Relaxed crystal structures

Nb2PdSe6 (C2/m), relaxed in PBEsol:
{"group": "C2/m", "cell": {"a": 12.654, "b": 3.33, "c": 10.436, "beta": 117.7}, "sites": [["Pd", "2a", 0, 0, 0], ["Nb", "4i", 0.3239, 0, 0.7142], ["Se", "4i", 0.0037, 0, 0.2368], ["Se", "4i", 0.2184, 0, 0.1253], ["Se", "4i", 0.3387, 0, 0.4625]]}
